Relaxed structures from a DFT study of these cases:
- methoxo(methyl)bis(methylcyclopentadienyl)hafnium adsorbed on AlN(0001), with NH2 on three in four of the top Al atoms and NH3 on the rest
- the reaction N-H* + Hf(MeCp)2Me(OMe) → N-Hf(MeCp)2(OMe)* + CH4 (Hf(MeCp)2Me(OMe) = methoxo(methyl)bis(methylcyclopentadienyl)hafnium) on AlN(0001), with NH2 on three in four of the top Al atoms and NH3 on the rest
- the reaction N-H* + Hf(MeCp)2Me(OMe) → N-Hf(MeCp)2Me* + MeOH (with that N pulled off the surface, so that the unit has no bond to the surface; Hf(MeCp)2Me(OMe) = methoxo(methyl)bis(methylcyclopentadienyl)hafnium) on AlN(0001), with NH2 on three in four of the top Al atoms and NH3 on the rest

They can include metastable forms and reference structures, such as a clean host or a free molecule. Learned potentials proposed many of the starting structures, and made any amorphous part.

A slab (Al48C14H56HfN60O), relaxed in r2SCAN+rVV10 with the first 57 atoms held:
180
Lattice="10.7517 0 0 -5.3759 9.3113 0 0 0 35" pbc="T T F"
H 1.787 0.009 6
H -0.886 1.552 6
H 1.786 3.095 6
H 7.163 3.113 6
H 4.49 4.656 6
H 1.787 6.216 6
H 7.163 6.199 6
H -0.885 7.759 6
H 1.787 9.303 6
N 7.169 0.002 7.022
N 4.48 1.552 7.023
N 9.854 1.552 7.022
N 1.793 3.106 7.022
N 7.169 3.103 7.022
N -0.896 4.656 7.023
N 4.478 4.656 7.022
N -3.583 6.209 7.023
N 1.793 6.206 7.022
N -0.897 7.76 7.023
N 4.48 7.759 7.023
N -3.583 9.31 7.023
Al 3.621 0.063 7.587
Al 0.896 1.552 7.617
Al 6.199 1.552 7.587
Al 3.62 3.04 7.587
Al -1.755 3.167 7.587
Al 0.823 4.656 7.587
Al 6.272 4.656 7.617
Al -1.755 6.144 7.587
Al 3.62 6.271 7.587
Al 0.896 7.76 7.617
Al 6.199 7.759 7.587
Al 3.621 9.248 7.587
N 3.584 0 9.482
N 8.96 0 9.482
N 0.896 1.552 9.482
N 6.272 1.552 9.482
N -1.792 3.104 9.482
N 3.584 3.104 9.482
N 0.896 4.656 9.482
N 6.272 4.656 9.482
N -1.792 6.208 9.482
N 3.584 6.208 9.482
N -4.48 7.759 9.482
N 0.896 7.759 9.482
Al 1.792 0 10.07
Al 7.168 0 10.07
Al -0.896 1.552 10.07
Al 4.48 1.552 10.07
Al 1.792 3.104 10.07
Al 7.168 3.104 10.07
Al -0.896 4.656 10.07
Al 4.48 4.656 10.07
Al -3.584 6.208 10.07
Al 1.792 6.208 10.07
Al -0.896 7.759 10.07
Al 4.48 7.759 10.07
N 1.791 0.006 11.948
N -0.89 1.552 11.948
N 7.166 3.109 11.948
N 7.165 6.204 11.948
N -0.89 7.758 11.948
N 1.789 9.306 11.948
N 4.479 1.553 11.957
N 1.79 3.103 11.954
N -0.895 4.656 11.957
N 4.483 4.654 11.953
N 1.792 6.21 11.954
N 4.479 7.758 11.956
Al 8.957 0.005 12.556
Al 0.897 1.554 12.582
Al 6.277 1.552 12.557
Al 3.58 3.107 12.572
Al 8.957 3.099 12.558
Al 0.901 4.658 12.57
Al 6.271 4.656 12.581
Al -1.796 6.212 12.559
Al 3.584 6.202 12.569
Al -4.474 7.762 12.557
Al 0.896 7.758 12.583
Al -1.792 9.305 12.559
N 8.957 0.006 14.433
N 6.278 1.552 14.434
N 8.956 3.097 14.436
N -1.799 6.211 14.438
N -4.472 7.768 14.434
N -1.789 9.3 14.439
N 0.898 1.555 14.461
N 3.579 3.101 14.461
N 0.895 4.664 14.459
N 6.271 4.657 14.46
N 3.591 6.202 14.456
N 0.896 7.757 14.463
Al 4.487 1.543 14.977
Al -0.907 4.653 14.979
Al 4.483 7.768 14.973
Al 1.798 0.009 15.067
Al 7.168 0.003 15.072
Al 9.854 1.549 15.074
Al 1.78 3.108 15.091
Al 7.17 3.102 15.074
Al 4.488 4.648 15.091
Al 1.801 6.216 15.087
Al 7.16 6.211 15.063
Al -0.892 7.75 15.076
N 7.103 0.001 16.934
N 1.879 0.066 16.929
N 4.52 1.458 16.917
N 9.879 1.487 16.938
N 1.648 3.127 16.932
N 7.195 3.154 16.937
N 4.508 4.505 16.938
N -1.001 4.657 16.919
N 7.072 6.249 16.922
N 1.891 6.313 16.932
N -0.877 7.645 16.941
N 4.534 7.829 16.907
H 5.367 0.926 17.198
H 3.657 0.982 17.23
H -0.072 2.046 17.236
H 6.307 3.571 17.225
H -1.89 4.195 17.195
H -0.976 5.64 17.238
H 5.378 7.326 17.226
H 1.816 8.337 17.224
H 4.571 8.828 17.187
H 1.079 0.542 17.334
H 4.573 2.408 17.293
H -0.213 4.129 17.301
H 3.645 4.162 17.338
H 6.973 5.32 17.316
H 3.694 7.404 17.305
H -0.051 8.086 17.334
H -3.551 8.447 17.331
H 7.89 0.453 17.387
H 9.092 1.946 17.384
H 7.189 2.245 17.387
H 1.76 3.987 17.449
H 2.573 5.739 17.406
H -2.834 6.606 17.354
H -1.642 8.151 17.375
H 1.994 2.368 17.503
H 1.049 6.341 17.491
H 4.882 5.213 17.559
H -4.125 7.639 19.209
H 3.086 3.884 19.305
H 1.994 5.272 19.507
H 7.332 5.265 19.537
H 5.215 8.655 19.557
H 5.509 3.17 19.68
H 1.837 7.769 19.699
C 5.819 7.816 19.926
C 2.597 4.529 20.041
O 5.048 6.66 20.079
H 3.039 8.97 20.173
H -2.302 4.341 20.541
C 2.201 8.373 20.534
H 1.898 3.895 20.597
C 7.594 5.023 20.567
C 5.524 3.48 20.716
H 1.399 9.067 20.806
H -4.477 8.121 20.876
H -2.839 5.941 21.063
C 6.446 4.388 21.276
Hf 4.136 5.518 21.364
H 3.805 2.37 21.602
C 4.623 3.061 21.732
C 2.596 7.527 21.701
H 1.003 5.98 21.756
C 1.905 6.39 22.184
H 4.466 8.488 22.419
C 3.724 7.711 22.537
C 6.075 4.579 22.631
C 4.971 3.726 22.919
H 6.591 5.213 23.337
C 2.598 5.877 23.305
C 3.732 6.697 23.522
H 4.48 3.629 23.875
H 2.312 5.015 23.888
H 4.465 6.576 24.305

A slab (Al48C14H56HfN60O), relaxed in r2SCAN+rVV10 with the first 57 atoms held:
180
Lattice="10.7517 0 0 -5.3759 9.3113 0 0 0 35" pbc="T T F"
H 1.787 0.009 6
H -0.886 1.552 6
H 1.786 3.095 6
H 7.163 3.113 6
H 4.49 4.656 6
H 1.787 6.216 6
H 7.163 6.199 6
H -0.885 7.759 6
H 1.787 9.303 6
N 7.169 0.002 7.022
N 4.48 1.552 7.023
N 9.854 1.552 7.022
N 1.793 3.106 7.022
N 7.169 3.103 7.022
N -0.896 4.656 7.023
N 4.478 4.656 7.022
N -3.583 6.209 7.023
N 1.793 6.206 7.022
N -0.897 7.76 7.023
N 4.48 7.759 7.023
N -3.583 9.31 7.023
Al 3.621 0.063 7.587
Al 0.896 1.552 7.617
Al 6.199 1.552 7.587
Al 3.62 3.04 7.587
Al -1.755 3.167 7.587
Al 0.823 4.656 7.587
Al 6.272 4.656 7.617
Al -1.755 6.144 7.587
Al 3.62 6.271 7.587
Al 0.896 7.76 7.617
Al 6.199 7.759 7.587
Al 3.621 9.248 7.587
N 3.584 0 9.482
N 8.96 0 9.482
N 0.896 1.552 9.482
N 6.272 1.552 9.482
N -1.792 3.104 9.482
N 3.584 3.104 9.482
N 0.896 4.656 9.482
N 6.272 4.656 9.482
N -1.792 6.208 9.482
N 3.584 6.208 9.482
N -4.48 7.759 9.482
N 0.896 7.759 9.482
Al 1.792 0 10.07
Al 7.168 0 10.07
Al -0.896 1.552 10.07
Al 4.48 1.552 10.07
Al 1.792 3.104 10.07
Al 7.168 3.104 10.07
Al -0.896 4.656 10.07
Al 4.48 4.656 10.07
Al -3.584 6.208 10.07
Al 1.792 6.208 10.07
Al -0.896 7.759 10.07
Al 4.48 7.759 10.07
N 1.791 0.007 11.945
N 7.163 6.203 11.946
N -0.89 7.756 11.946
N 1.787 9.309 11.95
N -0.892 1.549 11.95
N 4.48 1.554 11.958
N 1.787 3.103 11.952
N 7.169 3.109 11.951
N -0.894 4.655 11.958
N 4.484 4.652 11.952
N 1.794 6.212 11.952
N 4.479 7.758 11.957
Al 8.953 0.003 12.562
Al 0.896 1.554 12.583
Al 6.278 1.556 12.563
Al 3.576 3.108 12.568
Al 8.961 3.098 12.564
Al 0.903 4.661 12.57
Al 6.271 4.655 12.585
Al -1.798 6.211 12.555
Al 3.585 6.199 12.567
Al -4.473 7.763 12.553
Al 0.897 7.758 12.583
Al -1.793 9.304 12.552
N 6.276 1.565 14.445
N -1.782 3.096 14.445
N -1.804 6.21 14.431
N -4.469 7.769 14.428
N -1.79 9.298 14.427
N 3.57 9.307 14.443
N 0.896 1.554 14.463
N 3.566 3.101 14.453
N 0.902 4.674 14.456
N 6.271 4.655 14.466
N 3.597 6.194 14.453
N 0.897 7.758 14.462
Al 4.476 1.545 14.963
Al -0.899 4.662 14.974
Al 4.489 7.76 14.962
Al 1.801 0.006 15.066
Al 7.154 0.007 15.081
Al 9.853 1.536 15.082
Al 1.77 3.11 15.089
Al 7.185 3.109 15.086
Al 4.485 4.635 15.089
Al 1.809 6.225 15.09
Al 7.159 6.214 15.068
Al -0.898 7.748 15.064
N 7 0.048 16.926
N 1.883 0.097 16.93
N 9.905 1.397 16.922
N 4.426 1.468 16.893
N 1.596 3.168 16.934
N 7.267 3.235 16.925
N 4.529 4.462 16.935
N -0.948 4.738 16.908
N 7.043 6.253 16.932
N 1.946 6.363 16.933
N -0.853 7.643 16.927
N 4.576 7.776 16.892
H 5.23 0.901 17.196
H 3.53 1.013 17.171
H -1.85 4.339 17.204
H -0.884 5.737 17.191
H 5.417 7.232 17.179
H -0.024 8.157 17.225
H 4.665 8.765 17.178
H 1.039 0.569 17.252
H 4.503 2.42 17.26
H -0.177 4.182 17.286
H 7.059 5.29 17.263
H 3.709 7.37 17.256
H 7.246 0.883 17.437
H -0.264 2.085 17.385
H 6.382 3.444 17.374
H 1.782 4.048 17.395
H 3.678 4.193 17.409
H 2.601 5.765 17.418
H -2.912 6.675 17.395
H -1.615 8.123 17.393
H -3.53 8.508 17.394
H 1.972 8.542 17.413
H 9.082 1.239 17.481
H 1.924 2.413 17.522
H 7.84 2.674 17.536
H 5.024 5.13 17.512
H 1.129 6.491 17.515
H 5.798 2.42 19.012
H 3.387 8.418 19.263
H 0.702 8.389 19.452
H -0.168 0.963 19.592
H -0.087 2.732 19.623
H 7.995 4.208 19.66
H 6.657 5.328 19.931
C 5.759 2.468 20.088
C -0.482 1.855 20.151
O 8.875 1.938 20.244
C 2.813 8.305 20.171
C 1.399 8.313 20.273
C 7.273 4.555 20.401
H 4.405 0.778 20.605
C 5.023 1.601 20.932
C 6.429 3.427 20.893
H 5.448 8.336 20.969
H -0.02 1.821 21.145
H 7.826 5.016 21.221
Hf 7.463 1.124 21.329
C 3.365 8.181 21.462
C 1.073 8.17 21.647
C 4.811 8.02 21.796
H 5.032 6.967 21.999
H 0.077 8.137 22.063
C 6.141 3.105 22.237
C 5.272 1.983 22.264
C 2.278 8.115 22.375
H 5.096 8.588 22.683
H 6.522 3.628 23.101
H 4.885 1.504 23.151
C 8.486 1.583 23.28
H 8.779 2.639 23.29
H 9.399 0.994 23.412
H 2.369 8.028 23.448
H 7.869 1.415 24.169

A slab (Al48C14H56HfN60O), relaxed in r2SCAN+rVV10 with the first 57 atoms held:
180
Lattice="10.7517 0 0 -5.3759 9.3113 0 0 0 35" pbc="T T F"
H 1.787 0.009 6
H -0.886 1.552 6
H 1.786 3.095 6
H 7.163 3.113 6
H 4.49 4.656 6
H 1.787 6.216 6
H 7.163 6.199 6
H -0.885 7.759 6
H 1.787 9.303 6
N 7.169 0.002 7.022
N 4.48 1.552 7.023
N 9.854 1.552 7.022
N 1.793 3.106 7.022
N 7.169 3.103 7.022
N -0.896 4.656 7.023
N 4.478 4.656 7.022
N -3.583 6.209 7.023
N 1.793 6.206 7.022
N -0.897 7.76 7.023
N 4.48 7.759 7.023
N -3.583 9.31 7.023
Al 3.621 0.063 7.587
Al 0.896 1.552 7.617
Al 6.199 1.552 7.587
Al 3.62 3.04 7.587
Al -1.755 3.167 7.587
Al 0.823 4.656 7.587
Al 6.272 4.656 7.617
Al -1.755 6.144 7.587
Al 3.62 6.271 7.587
Al 0.896 7.76 7.617
Al 6.199 7.759 7.587
Al 3.621 9.248 7.587
N 3.584 0 9.482
N 8.96 0 9.482
N 0.896 1.552 9.482
N 6.272 1.552 9.482
N -1.792 3.104 9.482
N 3.584 3.104 9.482
N 0.896 4.656 9.482
N 6.272 4.656 9.482
N -1.792 6.208 9.482
N 3.584 6.208 9.482
N -4.48 7.759 9.482
N 0.896 7.759 9.482
Al 1.792 0 10.07
Al 7.168 0 10.07
Al -0.896 1.552 10.07
Al 4.48 1.552 10.07
Al 1.792 3.104 10.07
Al 7.168 3.104 10.07
Al -0.896 4.656 10.07
Al 4.48 4.656 10.07
Al -3.584 6.208 10.07
Al 1.792 6.208 10.07
Al -0.896 7.759 10.07
Al 4.48 7.759 10.07
N 1.79 0.008 11.946
N 7.162 6.203 11.945
N -0.89 7.757 11.945
N 7.164 -0.001 11.951
N -0.893 1.55 11.952
N 4.481 1.555 11.957
N 1.787 3.103 11.951
N 7.169 3.109 11.952
N -0.895 4.655 11.958
N 4.483 4.651 11.951
N 1.794 6.212 11.95
N 4.478 7.759 11.958
Al 8.954 0.004 12.566
Al 0.894 1.554 12.584
Al 6.278 1.557 12.567
Al 3.575 3.107 12.567
Al 8.96 3.098 12.568
Al 0.903 4.661 12.567
Al 6.271 4.655 12.583
Al -1.799 6.211 12.552
Al 3.586 6.199 12.566
Al -4.473 7.763 12.554
Al 0.898 7.759 12.578
Al -1.792 9.306 12.551
N -1.807 6.211 14.427
N 3.598 6.192 14.45
N -4.47 7.769 14.429
N -1.788 9.301 14.424
N 3.573 9.308 14.449
N 0.894 1.555 14.464
N 6.276 1.565 14.452
N -1.784 3.097 14.453
N 3.564 3.098 14.453
N 0.902 4.674 14.452
N 6.27 4.656 14.463
N 0.897 7.758 14.455
Al 4.476 1.544 14.971
Al -0.899 4.666 14.971
Al 4.488 7.759 14.969
Al 1.803 0.005 15.062
Al 7.156 0 15.083
Al 9.854 1.538 15.091
Al 1.768 3.111 15.088
Al 7.179 3.116 15.09
Al 4.485 4.631 15.085
Al 1.81 6.226 15.081
Al 7.158 6.215 15.067
Al -0.899 7.749 15.053
N 1.892 0.123 16.917
N 7.01 0.083 16.926
N 9.896 1.412 16.936
N 4.428 1.48 16.905
N 1.583 3.181 16.935
N 7.306 3.226 16.936
N 4.542 4.444 16.929
N -0.931 4.766 16.904
N 7.031 6.229 16.928
N 1.951 6.369 16.918
N -0.834 7.647 16.912
N 4.578 7.758 16.894
H 1.048 0.6 17.23
H 5.217 0.904 17.224
H 3.52 1.038 17.173
H -1.828 4.38 17.222
H 7.091 5.261 17.244
H -0.858 5.773 17.168
H 5.405 7.189 17.173
H -0.003 8.17 17.191
H 4.706 8.722 17.218
H 7.192 0.989 17.334
H 4.518 2.437 17.261
H -0.155 4.211 17.274
H 3.707 7.379 17.278
H -0.307 2.098 17.44
H 7.99 2.66 17.416
H 1.794 4.066 17.377
H 3.684 4.226 17.415
H 2.604 5.774 17.408
H -2.97 6.698 17.42
H -1.592 8.113 17.397
H -3.498 8.569 17.443
H 9.1 1.114 17.481
H 1.926 2.428 17.518
H 6.459 3.305 17.483
H 5.072 5.107 17.479
H 1.14 6.529 17.5
H 2.055 8.675 17.5
H 0.169 0.137 19.215
H 0.591 8.305 19.196
H 6.872 1.457 19.535
H 5.728 7.71 19.483
H 3.293 5.85 19.637
H -1.104 2.198 19.806
H 4.928 5.254 19.914
H 1.143 6.771 19.893
C 1.122 7.859 20.041
C 5.636 8.679 19.986
O 2.414 8.385 20.138
H 6.598 2.983 20.387
C 3.948 5.38 20.376
C 6.808 1.918 20.523
H -4.164 8.861 20.499
H 3.547 4.385 20.588
C 9.382 1.919 20.816
H 0.54 8.061 20.949
H 5.957 1.475 21.041
C 8.07 1.726 21.295
Hf 3.871 8.744 21.378
C 4.047 6.21 21.617
H 6.223 6.622 21.749
H 0.619 1.755 21.813
C -0.456 1.684 21.879
C 5.234 6.757 22.16
H 1.934 6.402 22.288
C 2.978 6.635 22.442
C 8.177 1.308 22.645
C 9.551 1.321 23.014
H 7.344 1.083 23.297
C 4.904 7.522 23.3
C 3.498 7.449 23.473
H 5.599 8.057 23.929
H 9.946 1.08 23.988
H 2.929 7.918 24.261

A slab (Al48C14H56HfN60O), relaxed in r2SCAN+rVV10 with the first 57 atoms held:
180
Lattice="10.7517 0 0 -5.3759 9.3113 0 0 0 35" pbc="T T F"
H 1.787 0.009 6
H -0.886 1.552 6
H 1.786 3.095 6
H 7.163 3.113 6
H 4.49 4.656 6
H 1.787 6.216 6
H 7.163 6.199 6
H -0.885 7.759 6
H 1.787 9.303 6
N 7.169 0.002 7.022
N 4.48 1.552 7.023
N 9.854 1.552 7.022
N 1.793 3.106 7.022
N 7.169 3.103 7.022
N -0.896 4.656 7.023
N 4.478 4.656 7.022
N -3.583 6.209 7.023
N 1.793 6.206 7.022
N -0.897 7.76 7.023
N 4.48 7.759 7.023
N -3.583 9.31 7.023
Al 3.621 0.063 7.587
Al 0.896 1.552 7.617
Al 6.199 1.552 7.587
Al 3.62 3.04 7.587
Al -1.755 3.167 7.587
Al 0.823 4.656 7.587
Al 6.272 4.656 7.617
Al -1.755 6.144 7.587
Al 3.62 6.271 7.587
Al 0.896 7.76 7.617
Al 6.199 7.759 7.587
Al 3.621 9.248 7.587
N 3.584 0 9.482
N 8.96 0 9.482
N 0.896 1.552 9.482
N 6.272 1.552 9.482
N -1.792 3.104 9.482
N 3.584 3.104 9.482
N 0.896 4.656 9.482
N 6.272 4.656 9.482
N -1.792 6.208 9.482
N 3.584 6.208 9.482
N -4.48 7.759 9.482
N 0.896 7.759 9.482
Al 1.792 0 10.07
Al 7.168 0 10.07
Al -0.896 1.552 10.07
Al 4.48 1.552 10.07
Al 1.792 3.104 10.07
Al 7.168 3.104 10.07
Al -0.896 4.656 10.07
Al 4.48 4.656 10.07
Al -3.584 6.208 10.07
Al 1.792 6.208 10.07
Al -0.896 7.759 10.07
Al 4.48 7.759 10.07
N 1.789 0.006 11.948
N 1.787 3.1 11.948
N 4.485 4.654 11.947
N 1.79 6.214 11.948
N 7.165 6.202 11.947
N -0.889 7.76 11.948
N 7.165 -0.001 11.954
N -0.893 1.55 11.954
N 4.482 1.552 11.957
N 7.168 3.106 11.954
N -0.896 4.654 11.958
N 4.479 7.761 11.957
Al 8.955 0.004 12.571
Al 0.895 1.552 12.585
Al 6.276 1.554 12.572
Al 3.578 3.108 12.558
Al 8.96 3.098 12.57
Al 0.903 4.658 12.559
Al 6.273 4.654 12.582
Al -1.795 6.213 12.555
Al 3.583 6.201 12.555
Al -4.473 7.759 12.556
Al 0.898 7.762 12.584
Al -1.795 9.307 12.557
N 3.572 3.107 14.435
N 0.906 4.663 14.438
N -1.795 6.215 14.432
N 3.586 6.198 14.432
N -4.472 7.758 14.432
N -1.797 9.305 14.434
N 0.894 1.553 14.466
N 6.272 1.56 14.462
N -1.784 3.099 14.459
N 6.272 4.653 14.462
N 0.899 7.763 14.465
N 3.577 9.308 14.461
Al 4.467 1.551 14.977
Al -0.891 4.668 14.969
Al 4.488 7.749 14.97
Al 7.157 0.004 15.098
Al 9.86 1.54 15.093
Al 1.783 3.107 15.075
Al 7.175 3.113 15.091
Al 4.479 4.647 15.065
Al -3.583 6.209 15.071
Al 1.802 6.215 15.07
Al -0.898 7.759 15.073
Al -3.581 9.308 15.074
N 1.821 0.046 16.936
N 7.034 0.042 16.945
N 9.888 1.397 16.942
N 4.369 1.562 16.909
N 1.667 3.125 16.935
N 7.297 3.204 16.936
N 4.525 4.536 16.916
N -0.835 4.741 16.903
N 7.109 6.2 16.935
N 1.885 6.306 16.929
N -0.862 7.704 16.936
N 4.529 7.658 16.904
H 0.932 0.451 17.233
H 3.482 1.1 17.19
H 4.391 2.547 17.226
H 0.012 4.227 17.204
H 7.21 5.224 17.223
H -0.793 5.739 17.187
H 5.375 7.121 17.177
H 3.663 7.18 17.209
H -0.063 8.27 17.228
H 5.15 1.044 17.312
H 1.648 2.185 17.318
H -1.681 4.314 17.288
H 5.36 4.97 17.293
H 1.068 6.767 17.315
H 4.586 8.599 17.296
H 7.134 0.924 17.427
H 9.048 1.06 17.393
H 8.01 2.63 17.364
H 2.442 3.559 17.424
H 3.771 4.968 17.438
H 1.9 5.412 17.405
H -2.864 6.662 17.39
H -1.648 8.153 17.391
H -3.546 8.451 17.389
H -0.422 2.094 17.526
H 6.478 3.198 17.53
H 2.027 8.611 17.524
H 5.281 3.505 19.187
H 0.667 4.031 19.261
H 5.527 6.052 19.325
H 2.843 7.106 19.363
H 0.716 5.78 19.564
H 4.406 2.084 19.769
H 3.626 8.586 19.94
C 0.97 4.798 19.982
C 5.003 2.947 20.085
O 2.338 4.704 20.232
H 2.085 1.431 20.264
C 3.206 7.624 20.253
C 5.306 6.109 20.382
H 5.921 2.559 20.54
H 0.381 4.661 20.898
H 2.348 7.83 20.895
H 0.635 2.143 20.971
C 4.233 6.811 20.969
C 1.551 1.6 21.202
H 6.945 4.887 21.27
Hf 3.816 4.315 21.429
C 6.065 5.494 21.415
H 1.267 0.619 21.594
H 4.314 1.245 22.133
C 2.386 2.347 22.192
C 4.299 6.583 22.367
C 3.724 2.049 22.546
C 5.455 5.801 22.643
H 1.039 3.967 22.906
C 2 3.477 22.955
H 3.616 6.992 23.098
C 4.158 2.98 23.517
H 5.786 5.483 23.619
C 3.087 3.87 23.769
H 5.133 3.005 23.979
H 3.095 4.698 24.461

A slab (Al48C14H56HfN60O), relaxed in r2SCAN+rVV10 with the first 57 atoms held:
180
Lattice="10.7517 0 0 -5.3759 9.3113 0 0 0 35" pbc="T T F"
H 1.787 0.009 6
H -0.886 1.552 6
H 1.786 3.095 6
H 7.163 3.113 6
H 4.49 4.656 6
H 1.787 6.216 6
H 7.163 6.199 6
H -0.885 7.759 6
H 1.787 9.303 6
N 7.169 0.002 7.022
N 4.48 1.552 7.023
N 9.854 1.552 7.022
N 1.793 3.106 7.022
N 7.169 3.103 7.022
N -0.896 4.656 7.023
N 4.478 4.656 7.022
N -3.583 6.209 7.023
N 1.793 6.206 7.022
N -0.897 7.76 7.023
N 4.48 7.759 7.023
N -3.583 9.31 7.023
Al 3.621 0.063 7.587
Al 0.896 1.552 7.617
Al 6.199 1.552 7.587
Al 3.62 3.04 7.587
Al -1.755 3.167 7.587
Al 0.823 4.656 7.587
Al 6.272 4.656 7.617
Al -1.755 6.144 7.587
Al 3.62 6.271 7.587
Al 0.896 7.76 7.617
Al 6.199 7.759 7.587
Al 3.621 9.248 7.587
N 3.584 0 9.482
N 8.96 0 9.482
N 0.896 1.552 9.482
N 6.272 1.552 9.482
N -1.792 3.104 9.482
N 3.584 3.104 9.482
N 0.896 4.656 9.482
N 6.272 4.656 9.482
N -1.792 6.208 9.482
N 3.584 6.208 9.482
N -4.48 7.759 9.482
N 0.896 7.759 9.482
Al 1.792 0 10.07
Al 7.168 0 10.07
Al -0.896 1.552 10.07
Al 4.48 1.552 10.07
Al 1.792 3.104 10.07
Al 7.168 3.104 10.07
Al -0.896 4.656 10.07
Al 4.48 4.656 10.07
Al -3.584 6.208 10.07
Al 1.792 6.208 10.07
Al -0.896 7.759 10.07
Al 4.48 7.759 10.07
N 1.791 0.008 11.946
N 7.162 6.203 11.945
N -0.889 7.757 11.945
N -0.892 1.549 11.952
N 4.48 1.554 11.958
N 1.786 3.103 11.951
N 7.169 3.109 11.952
N -0.895 4.654 11.958
N 4.484 4.651 11.95
N 1.794 6.213 11.951
N 4.478 7.759 11.958
N 1.788 9.31 11.951
Al 8.953 0.004 12.567
Al 0.895 1.554 12.584
Al 6.279 1.556 12.565
Al 3.575 3.108 12.566
Al 8.96 3.096 12.567
Al 0.903 4.662 12.566
Al 6.271 4.654 12.583
Al -1.798 6.212 12.552
Al 3.586 6.199 12.565
Al -4.473 7.763 12.553
Al 0.898 7.76 12.582
Al -1.792 9.303 12.553
N 6.276 1.563 14.448
N -1.805 6.211 14.427
N 3.6 6.192 14.449
N -4.469 7.771 14.427
N -1.788 9.296 14.428
N 0.896 1.554 14.463
N -1.782 3.094 14.452
N 3.563 3.101 14.451
N 0.901 4.676 14.451
N 6.272 4.655 14.463
N 0.898 7.759 14.461
N 3.571 9.308 14.452
Al 4.475 1.545 14.961
Al -0.9 4.665 14.967
Al 4.49 7.758 14.967
Al 1.804 0.005 15.066
Al 7.154 0.004 15.089
Al 9.859 1.537 15.091
Al 1.767 3.112 15.086
Al 7.178 3.111 15.088
Al 4.486 4.632 15.087
Al 1.812 6.225 15.082
Al 7.16 6.217 15.064
Al -0.898 7.745 15.065
N 1.877 0.129 16.923
N 7.001 0.058 16.937
N 9.893 1.376 16.938
N 4.428 1.477 16.887
N 1.57 3.167 16.931
N 7.3 3.202 16.928
N 4.531 4.436 16.928
N -0.933 4.742 16.898
N 7.011 6.221 16.916
N 1.969 6.359 16.923
N -0.802 7.606 16.916
N 4.578 7.746 16.896
H 0.999 0.539 17.239
H 5.214 0.891 17.197
H 3.521 1.042 17.159
H 4.533 2.429 17.25
H -0.16 4.167 17.25
H -1.837 4.367 17.21
H 7.052 5.256 17.238
H -0.838 5.747 17.167
H 5.412 7.172 17.156
H -0.013 8.172 17.225
H 4.695 8.716 17.215
H 3.704 7.352 17.257
H 7.178 0.933 17.41
H 9.052 1.103 17.425
H 7.985 2.655 17.427
H 1.802 4.029 17.405
H 3.682 4.178 17.41
H 2.613 5.737 17.391
H -3.421 8.575 17.443
H -0.353 2.075 17.468
H 1.88 2.383 17.491
H 6.47 3.326 17.492
H 5.064 5.07 17.508
H 1.139 6.475 17.488
H -3.048 6.694 17.482
H -1.577 7.908 17.492
H 1.991 8.592 17.472
H 4.626 0.011 19.29
H 7.895 4.639 19.32
H 2.927 0.486 19.434
H 0.483 7.265 19.446
H 6.374 5.491 19.57
H 5.462 7.71 19.638
H -0.429 4.6 19.854
C -1.64 9.244 19.925
C 7.228 5.041 20.087
O -1.994 7.906 20.112
H -4.718 9.309 20.111
H 1.931 6.726 20.305
C 0.923 7.134 20.436
C 5.489 8.43 20.459
H 6.847 4.184 20.655
H 4.458 8.735 20.662
H 3.965 0.425 20.879
C -0.487 5.009 20.853
H 1.02 8.119 20.894
C 0.091 6.223 21.273
Hf -2.459 6.53 21.405
C 6.126 7.842 21.676
H 5.212 5.819 21.789
H -1.702 3.484 21.939
C -1.163 4.419 21.956
C 5.892 6.548 22.202
H 2.127 0.135 22.358
C -3.658 8.457 22.505
C -0.283 6.418 22.627
C -1.025 5.281 23.056
H 0.006 7.259 23.241
C 6.71 6.364 23.339
C -3.29 7.55 23.525
H -1.425 5.124 24.045
H 6.753 5.477 23.953
H -2.572 7.734 24.31
